Relaxed crystal structures

ReP (P-6m2), relaxed in r2SCAN:
{"group": "P-6m2", "cell": {"a": 3.319, "c": 2.969}, "sites": [["Re", "1a", 0, 0, 0], ["P", "1d", "1/3", "2/3", 0.5]]}
